Relaxed crystal structures

CdAs2O6 (P-31m), relaxed in r2SCANh:
{"group": "P-31m", "cell": {"a": 4.824, "c": 4.896}, "sites": [["Cd", "1a", 0, 0, 0], ["As", "2d", "1/3", "2/3", 0.5], ["O", "6k", 0.3755, 0, 0.2928]]}

LuAsO4 (I41/a), relaxed in r2SCANh:
{"group": "I4_1/a", "origin": 2, "cell": {"a": 4.926, "c": 11.015}, "sites": [["Lu", "4b", 0, 0.25, 0.625], ["As", "4a", 0, 0.25, 0.125], ["O", "16f", 0.1507, -0.0027, 0.2042]]}

CdHfO3 (I4/mcm), relaxed in r2SCANh:
{"group": "I4/mcm", "cell": {"a": 5.613, "c": 8.048}, "sites": [["Cd", "4b", 0, 0.5, 0.25], ["Hf", "4c", 0, 0, 0], ["O", "4a", 0, 0, 0.25], ["O", "8h", 0.1685, 0.6685, 0]]}

Tl3AsO4 (I-42m), relaxed in r2SCANh:
{"group": "I-42m", "cell": {"a": 6.689, "c": 7.108}, "sites": [["As", "2a", 0, 0, 0], ["Tl", "2b", 0, 0, 0.5], ["Tl", "4d", 0, 0.5, 0.25], ["O", "8i", 0.1463, 0.1463, 0.1376]]}
